Relaxed surfaces of Ca12GeHf5O24 (P2/m)

Miller indices refer to the conventional cell with roughly a = 5.7 Å, b = 9.7 Å, c = 9.8 Å, beta = 90.1°. A slab's termination, or an adsorbate's site, needn't be the most stable one. Unless it was free, the lattice is the bulk crystal's, which may come from another functional.

A (13-1) slab (48 Ca, 4 Ge, 20 Hf and 96 O atoms), relaxed in r2SCAN:
168
Lattice="11.3569 0 0 -2.6052 17.6267 0 0 0 25.0378" pbc="T T F"
O 6.847 8.619 7.603
O -1.615 14.435 7.565
O 3.696 2.993 7.719
O -1.701 17.591 7.728
Ca 8.216 0.117 7.827
O 6.793 11.771 7.798
Ca 2.773 11.864 7.85
O 4.002 5.892 7.945
Ca -0.181 5.955 7.856
O 6.032 0.287 7.999
O 0.593 11.961 8.022
Ca 8.933 12.402 8.019
Ca 2.941 0.811 8.107
O 8.969 6.137 8.124
Ca 6.099 6.607 8.115
O 10.55 3.854 8.201
O 2.197 9.718 8.234
O 4.998 15.621 8.179
Hf 8.943 15.935 8.523
Ge 3.272 4.43 8.594
O 6.619 4.403 8.634
Hf 6.059 10.107 8.602
O 9.607 10.228 8.553
O 1.062 16.159 8.579
Ca 11.024 1.632 8.677
Hf 8.611 4.256 8.707
Hf 0.23 10.127 8.691
Ca 5.589 13.447 8.716
Hf 3.055 16.067 8.67
Ca 2.733 7.58 8.779
Ca 5.678 2.324 8.949
Ca 0.245 14.021 8.896
O 8.398 2.118 9.014
O 0.062 7.943 9.019
Ca 8.656 8.214 8.976
O 2.876 13.885 9.014
O 1.723 5.267 9.081
O 4.485 11.338 9.235
O 7.365 17.168 9.17
O 7.614 14.308 9.44
O 1.622 2.236 9.547
O 4.765 8.424 9.587
O 4.134 0.969 10.205
O -1.394 12.722 10.206
O 3.9 4.034 10.276
O 6.884 6.981 10.349
O 6.996 10.021 10.303
O -1.548 15.747 10.324
Ca 0.134 4.066 10.442
Ca 3.074 10.04 10.509
Ca 5.935 15.924 10.488
O 8.903 4.344 10.65
O 3.397 16.087 10.624
O 0.472 10.209 10.657
Ca 6.011 4.82 10.866
Ca 9.037 10.705 10.859
Ca 0.549 16.563 10.852
O 10.582 2.043 11.03
O 2.204 7.912 11.016
O 5.125 13.79 11.037
Hf 2.817 2.241 11.111
Hf 3.077 13.994 11.123
Hf 8.695 14.021 11.131
Hf 8.562 2.243 11.151
O 6.536 2.557 11.25
Ge 5.641 8.028 11.2
Hf 0.16 8.095 11.15
O 9.505 8.433 11.263
O 1.053 14.298 11.253
Ca 2.592 5.686 11.488
Ca 5.658 11.556 11.506
Ca 8.498 17.484 11.465
O 8.341 0.284 11.777
Ca 5.773 0.445 11.805
O -0.046 6.138 11.754
Ca 8.636 6.348 11.811
O 2.823 12.033 11.787
Ca 0.251 12.227 11.81
O 4.712 6.601 12.008
O 4.744 9.411 12.036
O 1.853 0.647 12.066
O 1.677 3.664 12.099
O 7.743 12.469 12.139
O 7.561 15.438 12.108
O 7.025 5.001 12.93
O 6.843 7.97 12.899
O 1.552 16.775 12.939
O 3.982 2.165 12.972
O -1.515 11.028 13.002
O -1.483 13.838 13.03
Ca 0.062 2.367 13.233
Ca 2.978 8.212 13.228
Ca 5.951 14.091 13.227
O 8.85 2.528 13.261
O 0.407 8.406 13.25
O 3.276 14.301 13.284
Ca 8.929 8.883 13.532
Ca 0.637 14.753 13.55
Ca 6.088 2.955 13.573
O 10.655 0.255 13.788
O 2.176 6.141 13.784
O 5.081 12.006 13.775
Ge 8.945 12.411 13.838
Hf 3.017 0.572 13.927
Hf 8.63 0.569 13.887
Hf 0.152 6.445 13.915
Hf 5.892 6.418 13.907
Hf 3.07 12.344 13.887
O 6.609 0.769 14.007
O 9.462 6.649 14.001
O 1.025 12.527 14.021
Ca 2.68 3.876 14.185
Ca 5.55 9.734 14.179
Ca 8.575 15.619 14.172
O -0.168 4.352 14.414
O 2.758 10.23 14.381
O 5.684 16.095 14.388
Ca 8.651 4.515 14.549
Ca 0.156 10.399 14.529
Ca 3.095 16.373 14.596
O 4.778 4.692 14.714
O 7.59 10.418 14.735
O 7.702 13.458 14.689
O 1.701 1.844 14.833
O 4.623 7.717 14.832
O -0.671 16.405 14.762
O 4.213 0.576 15.491
O -1.536 12.015 15.451
O 6.972 6.131 15.598
O -1.256 9.101 15.803
O 7.221 3.271 15.867
O 8.794 0.695 16.024
O 0.354 6.554 16.024
O 3.167 12.496 16.019
O 1.507 15.172 15.957
Ca 0.157 0.489 16.089
Ca 2.985 6.418 16.142
Ca 5.93 12.225 16.062
Ca 8.997 6.992 16.322
Hf 2.999 10.312 16.347
Ca 0.496 12.859 16.259
Hf 5.976 16.183 16.331
Ca 6.168 1.181 16.361
Hf 0.174 4.372 16.367
Hf 8.527 10.332 16.436
Ge -0.043 16.009 16.444
O 7.967 16.036 16.404
O 2.167 4.28 16.459
Hf 5.643 4.504 16.515
O 4.979 10.211 16.484
O 1.032 10.721 16.804
O 4.036 16.585 16.836
Ca 2.893 2.002 16.931
O 9.589 4.818 16.859
Ca 8.487 13.832 16.923
O 5.617 14.302 16.913
O -0.197 2.525 17.039
Ca 5.653 8.037 17.018
O 2.636 8.478 17.016
O -0.773 14.547 17.093
Ca 8.975 2.695 17.211
Ca 0.456 8.575 17.188
O 7.794 8.668 17.24
Ca 3.41 14.484 17.182
O 4.93 2.848 17.31
O -0.466 17.446 17.319
O 7.74 11.82 17.434
O 4.844 6.004 17.473

A (131) slab (48 Ca, 4 Ge, 20 Hf and 96 O atoms), relaxed in r2SCAN:
168
Lattice="11.2503 0 0 2.737 17.7431 0 0 0 24.9788" pbc="T T F"
O 1.766 0.979 7.563
O 10.107 6.922 7.56
O 7.357 12.822 7.574
O 1.784 4.187 7.849
Ca 5.904 4.195 7.753
O 7.404 15.986 7.826
Ca 11.469 16.072 7.822
O 8.127 4.318 7.919
Ca 3.108 10.247 7.851
Ca 7.934 10.698 7.938
Ca 10.886 4.833 7.987
O 10.068 10.057 7.954
Ca 5.275 16.665 8.018
O 5.31 10.322 8.079
O 12.057 13.901 8.129
O 13.636 16.169 8.071
O 6.494 2.071 8.156
O 3.901 8.068 8.2
Hf 2.538 2.488 8.54
Hf 10.961 8.378 8.533
O 7.24 8.47 8.493
Hf 8.172 14.307 8.548
O 10.417 2.611 8.584
O 4.705 14.462 8.565
Hf 8.427 2.491 8.662
Ca 3.128 5.831 8.695
Ge 5.509 8.654 8.718
Ca 11.431 11.755 8.682
Hf 2.723 14.304 8.711
Ca 8.618 17.682 8.716
Ca 11.198 0.494 8.937
Ca 8.234 6.389 8.851
O 8.638 0.341 9.03
O 12.586 9.624 9.007
Ca 5.528 12.399 8.975
O 4.138 3.682 9.114
O 5.797 6.031 9.05
O 2.959 12.155 9.102
O 9.74 15.579 9.199
O 3.892 0.853 9.417
O 1.086 6.819 9.376
O 9.531 12.762 9.438
O 10.004 5.148 10.183
O 7.157 11.07 10.183
O 4.327 16.966 10.225
O 10.155 8.199 10.343
O 7.285 14.087 10.327
O 1.751 2.278 10.366
Ca 2.768 8.368 10.42
Ca 5.592 2.47 10.453
O 5.282 8.546 10.513
Ca 11.197 14.282 10.479
O 8.112 2.6 10.615
O 2.43 14.381 10.657
Ca 10.925 3.1 10.836
Ca 8.043 8.999 10.783
Ca 5.213 14.937 10.84
O 6.389 0.339 11.013
O 3.535 6.241 10.966
Hf 5.596 6.378 11.027
O 12.155 12.168 10.967
Hf 2.852 0.556 11.13
Hf 11.263 6.466 11.1
Ge 2.741 12.311 11.101
Hf 8.432 12.375 11.109
Hf 8.426 0.488 11.152
O 7.601 6.746 11.214
O 4.551 12.637 11.231
O 10.435 0.813 11.263
Ca 3.119 4.023 11.494
Ca 11.559 9.955 11.455
Ca 8.737 15.862 11.481
O 2.937 10.47 11.661
Ca 5.465 10.528 11.744
O 5.812 4.462 11.763
Ca 8.33 4.618 11.781
O 11.372 16.298 11.838
Ca 2.625 16.414 11.79
O 1 4.872 12.015
O 9.446 10.8 11.977
O 6.603 16.693 12.039
O 4.026 1.958 12.109
O 12.447 7.897 12.053
O 9.611 13.784 12.07
O 9.952 3.328 12.925
O 7.124 9.268 12.87
O 7.283 12.276 12.94
O 4.275 15.184 12.909
O 1.704 0.425 13.002
O 10.15 6.354 12.964
O 2.515 12.671 13.141
Ca 5.685 0.697 13.235
Ca 2.819 6.608 13.198
O 5.337 6.763 13.216
Ca 11.261 12.554 13.189
O 8.212 0.755 13.317
Ca 10.841 1.27 13.524
Ca 8.031 7.202 13.484
Ca 5.149 13.106 13.498
O 11.965 10.412 13.716
O 9.336 16.332 13.748
O 3.548 4.479 13.765
Hf 2.723 10.737 13.827
Hf 8.297 10.669 13.848
Hf 11.137 4.759 13.879
Hf 5.455 16.593 13.87
Ge 11.146 16.657 13.877
Hf 5.553 4.847 13.952
O 7.614 4.984 14.013
O 4.761 10.886 13.966
O 12.981 16.8 14.012
Ca 11.475 8.125 14.143
Ca 8.673 14.031 14.139
Ca 3.106 2.226 14.196
O 11.457 14.587 14.322
O 3.038 8.626 14.363
O 5.868 2.679 14.465
Ca 5.557 8.755 14.526
Ca 2.689 14.686 14.5
Ca 8.382 2.857 14.559
O 0.994 3.026 14.635
O 9.398 8.947 14.613
O 6.601 14.881 14.652
O 3.993 0.155 14.796
O 1.146 6.077 14.796
O 9.56 12.002 14.754
O 4.355 16.206 15.541
O 10.064 4.406 15.603
O 7.257 10.373 15.562
O 4.147 13.389 15.78
O 5.353 5.194 15.929
O 7.011 7.543 15.865
O 2.512 10.884 15.949
O 10.927 16.813 15.876
O 9.814 1.601 15.972
Ca 11.202 10.731 16.042
Ca 8.358 16.569 16.003
Ca 2.916 4.837 16.128
Ge 5.64 2.571 16.261
Ca 8.022 5.394 16.284
Hf 2.722 8.734 16.317
Ca 5.268 11.286 16.263
Hf 11.163 14.664 16.268
Ca 13.706 17.213 16.296
Hf 11.439 2.847 16.446
O 11.983 8.614 16.395
Hf 8.611 8.737 16.439
O 9.181 14.507 16.414
Hf 5.715 14.661 16.431
O 3.91 2.756 16.486
O 7.248 3.157 16.778
O 4.655 9.154 16.822
O 13.08 15.067 16.85
O 5.84 0.903 16.9
O 11.5 12.799 16.908
Ca 3.216 0.528 17.04
O 1.082 1.169 17.025
Ca 11.514 6.392 16.992
Ca 8.611 12.304 16.961
Ca 8.042 0.978 17.128
O 3.022 6.908 17.06
O 9.366 7.038 17.13
Ca 5.246 7.031 17.225
Ca 2.417 12.896 17.157
O 6.482 12.982 17.153
O 1.043 4.304 17.418
O 9.383 10.247 17.415
O 6.529 16.146 17.405

A (110) slab (36 Ca, 3 Ge, 15 Hf and 72 O atoms), relaxed in r2SCAN with the first 59 atoms held:
126
Lattice="9.7594 0 0 0.0617 11.2722 0 0 0 30.2427" pbc="T T F"
Ca 1.811 3.147 11.725
Ca 6.813 6.957 11.885
O 5.457 10.75 11.923
O 7.997 8.965 12.095
Hf 4.972 1.541 12.218
O 1.833 5.411 12.429
O 4.53 3.603 12.525
Ca 3.193 7.36 12.572
O 9.42 3.813 12.741
Ca 8.15 11.212 12.711
O 6.881 1.942 12.894
Ge 0.123 5.771 13.043
O 3.126 9.6 13.191
O 0.586 7.728 13.344
Ca 1.857 0.329 13.374
Ca 6.813 4.182 13.513
O 5.477 7.938 13.56
O 8.173 6.131 13.656
Hf 5.034 10 13.868
O 2.009 2.576 13.99
O 4.55 0.791 14.162
Ca 3.193 4.585 14.2
O 9.431 0.921 14.383
Ca 8.195 8.394 14.36
O 6.943 10.395 14.548
Hf 0.123 3.003 14.666
O 0.586 5.078 14.898
O 3.121 6.833 14.854
Ca 1.873 8.786 15.029
Ca 6.767 1.384 15.173
O 5.477 5.165 15.187
O 7.997 3.385 15.368
Hf 5.034 7.214 15.502
O 2.071 11.042 15.636
Ca 3.239 1.771 15.831
O 4.591 9.262 15.817
Ca 8.195 5.641 15.975
O 9.482 9.349 16.106
O 6.947 7.594 16.15
Hf 0.123 0.151 16.339
O 3.126 4.032 16.457
O 0.576 2.234 16.621
Ca 1.873 6.033 16.644
O 5.457 2.364 16.843
Ca 6.875 9.842 16.804
O 7.997 0.579 17.014
Hf 5.034 4.427 17.137
O 1.895 8.296 17.349
O 4.591 6.489 17.444
Ca 3.255 10.245 17.492
Ca 8.15 2.826 17.63
O 9.482 6.699 17.661
O 6.943 4.827 17.813
Ge 0.185 8.656 17.962
O 3.126 1.213 18.11
Ca 1.918 3.215 18.294
O 0.648 10.614 18.263
Ca 6.875 7.067 18.432
O 5.539 10.824 18.479
O 1.734 2.664 7.59
Ca 2.782 4.646 7.77
O 9.223 1.114 8.012
O 2.981 6.826 8.26
Ge 0.19 2.913 8.477
Ca 2.046 8.837 8.549
Ca 7.064 1.539 8.553
O 0.53 4.761 8.631
O 5.251 5.108 8.644
O 8.181 3.338 8.83
O 2.067 10.972 9.139
Hf 4.826 7.108 9.185
Ca 2.95 1.709 9.273
Ca 8.112 5.567 9.326
O 4.555 9.11 9.327
O 9.512 9.296 9.456
O 6.784 7.434 9.586
Hf 0.061 0.034 9.654
O 3.019 3.964 9.95
O 0.575 2.141 10.141
O 5.387 2.231 10.157
Ca 1.705 5.933 10.182
Ca 6.767 9.652 10.2
O 7.86 0.428 10.332
Hf 4.983 4.258 10.494
O 2.029 8.175 10.73
Ca 3.311 10.183 10.943
O 4.491 6.346 10.982
Ca 8.163 2.783 11.122
O 6.874 4.698 11.187
O 9.39 6.478 11.198
Hf 0.128 8.571 11.413
O 3.076 1.164 11.546
O 0.525 10.635 11.721
O 8.252 8.99 18.589
Hf 5.046 1.59 18.793
O 2.062 5.474 18.946
O 4.58 3.676 19.074
Ca 3.284 7.428 19.077
O 9.472 3.845 19.193
Ca 8.299 11.251 19.239
O 6.952 2.01 19.462
Hf 0.205 5.971 19.665
O 3.159 9.745 19.833
Ca 1.925 0.513 19.997
O 0.642 7.99 19.973
Ca 6.699 4.248 20.058
O 5.659 8.076 20.07
O 8.012 6.235 20.256
Hf 5.102 10.163 20.531
O 1.99 2.732 20.62
O 4.679 0.882 20.741
O 9.507 1.068 20.808
Ca 3.302 4.605 20.894
Ca 8.102 8.488 20.926
Hf 0.042 3.07 20.984
O 7.061 10.469 21.04
O 3.285 6.834 21.328
O 0.459 5.085 21.523
Ca 6.995 1.345 21.638
Ca 2.286 8.677 21.613
O 5.521 5.272 21.695
Hf 5.263 7.274 21.858
O 8 3.318 21.956
O 4.425 9.184 22.225
Ca 7.978 5.505 22.451
O 7.064 7.51 22.694

A (10-3) slab (48 Ca, 4 Ge, 20 Hf and 96 O atoms), relaxed in r2SCAN:
168
Lattice="9.723 0 0 0 19.7894 0 0 0 27.1287" pbc="T T F"
Ca 4.862 17.845 7.709
O 3.352 16.35 8.178
O 6.371 16.35 8.178
O 3.159 19.534 8.375
O 6.564 19.534 8.375
O 4.862 5.999 8.471
O 4.862 13.635 8.464
O 1.582 13.777 8.501
O 8.141 13.777 8.501
O 0 16.688 8.468
O 1.487 4.269 8.84
O 8.236 4.269 8.84
Ca 1.878 17.609 9.073
Ca 7.845 17.609 9.073
Ca 4.862 0.896 9.243
O 0 6.782 9.248
Ca 1.772 1.08 9.316
Ca 7.951 1.08 9.316
Hf 3.28 14.702 9.255
Hf 6.443 14.702 9.255
Hf 0 14.84 9.283
O 4.862 3.585 9.352
Ge 0 5.045 9.437
Hf 3.328 4.997 9.404
Hf 6.395 4.997 9.404
Ca 4.862 8.173 9.596
Ca 1.576 8.464 9.652
Ca 8.147 8.464 9.652
Ca 4.862 11.761 9.723
Ca 1.582 11.875 9.787
Ca 8.141 11.875 9.787
O 3.234 9.986 9.922
O 6.489 9.986 9.922
O 2.989 6.838 10.122
O 6.734 6.838 10.122
O 0 10.087 10.147
O 4.862 15.38 10.544
O 1.7 15.656 10.499
O 8.023 15.656 10.499
O 0 1.686 10.732
O 3.218 13.036 10.712
O 6.505 13.036 10.712
O 0 13.24 10.72
O 3.19 1.671 10.868
O 6.533 1.671 10.868
O 1.603 19.044 11.009
O 8.12 19.044 11.009
O 4.862 19.011 11.115
O 0 4.765 11.206
O 3.234 4.601 11.369
O 6.489 4.601 11.369
Ca 4.862 3.017 11.767
Ca 1.61 3.046 11.88
Ca 8.113 3.046 11.88
O 4.862 8.541 11.882
O 1.474 8.602 11.924
O 8.249 8.602 11.924
Hf 0 0.029 12.108
Hf 3.253 0.026 12.13
Hf 6.47 0.026 12.13
Ca 1.671 6.292 12.103
Ca 8.052 6.292 12.103
Ge 0 9.928 12.131
Hf 3.225 9.923 12.087
Hf 6.498 9.923 12.087
Ca 4.862 6.25 12.209
Ca 1.609 13.64 12.244
Ca 8.114 13.64 12.244
Ca 4.862 13.652 12.173
O 1.506 11.183 12.273
O 4.862 11.212 12.292
O 8.217 11.183 12.273
Ca 4.862 16.716 12.286
Ca 1.598 16.684 12.502
Ca 8.125 16.684 12.502
O 3.238 15.16 13.063
O 6.485 15.16 13.063
O 4.862 0.945 13.18
O 1.588 0.983 13.163
O 8.135 0.983 13.163
O 0 15.123 13.163
O 0 18.238 13.36
O 3.217 18.187 13.352
O 6.506 18.187 13.352
O 0 6.57 13.769
O 3.217 6.621 13.776
O 6.506 6.621 13.776
O 4.862 4.074 13.949
O 1.588 4.036 13.966
O 8.135 4.036 13.966
O 0 9.686 13.966
O 3.238 9.648 14.066
O 6.485 9.648 14.066
Ca 1.598 8.124 14.627
Ca 8.125 8.124 14.627
Ca 4.862 8.092 14.842
O 4.862 13.596 14.837
Ca 1.609 11.168 14.885
Ca 8.114 11.168 14.885
O 1.506 13.625 14.856
O 8.217 13.625 14.856
Ca 4.862 18.558 14.919
Hf 0 4.99 15.021
Hf 3.253 4.993 14.999
Hf 6.47 4.993 14.999
Ca 4.862 11.156 14.955
Ge 0 14.881 14.997
Hf 3.225 14.885 15.042
Hf 6.498 14.885 15.042
Ca 1.671 18.516 15.026
Ca 8.052 18.516 15.026
Ca 1.61 1.973 15.249
Ca 8.113 1.973 15.249
O 1.474 16.206 15.205
O 8.249 16.206 15.205
O 4.862 16.267 15.247
Ca 4.862 2.002 15.362
O 3.234 0.418 15.76
O 6.489 0.418 15.76
O 0 0.254 15.923
O 4.862 5.797 16.014
O 1.603 5.764 16.12
O 8.12 5.764 16.12
O 3.19 3.348 16.261
O 6.533 3.348 16.261
O 0 3.333 16.396
O 0 11.568 16.409
O 3.218 11.772 16.417
O 6.505 11.772 16.417
O 1.7 9.152 16.63
O 8.023 9.152 16.63
O 4.862 9.429 16.585
O 0 14.721 16.981
O 2.989 17.971 17.006
O 6.734 17.971 17.006
O 3.234 14.822 17.207
O 6.489 14.822 17.207
Ca 1.582 12.934 17.342
Ca 8.141 12.934 17.342
Ca 4.862 13.047 17.406
Ca 1.576 16.345 17.477
Ca 8.147 16.345 17.477
Ca 4.862 16.635 17.533
Hf 3.328 0.022 17.725
Hf 6.395 0.022 17.725
Ge 0 19.764 17.691
O 4.862 1.434 17.777
Ca 1.772 3.939 17.812
Ca 7.951 3.939 17.812
Hf 0 9.968 17.846
Ca 4.862 4.123 17.886
Hf 3.28 10.107 17.874
Hf 6.443 10.107 17.874
O 0 18.026 17.881
Ca 1.878 7.199 18.056
Ca 7.845 7.199 18.056
O 1.487 0.75 18.289
O 8.236 0.75 18.289
O 1.582 11.031 18.628
O 8.141 11.031 18.628
O 0 8.121 18.661
O 4.862 11.173 18.664
O 4.862 18.81 18.658
O 3.159 5.274 18.754
O 6.564 5.274 18.754
O 3.352 8.458 18.951
O 6.371 8.458 18.951
Ca 4.862 6.963 19.42
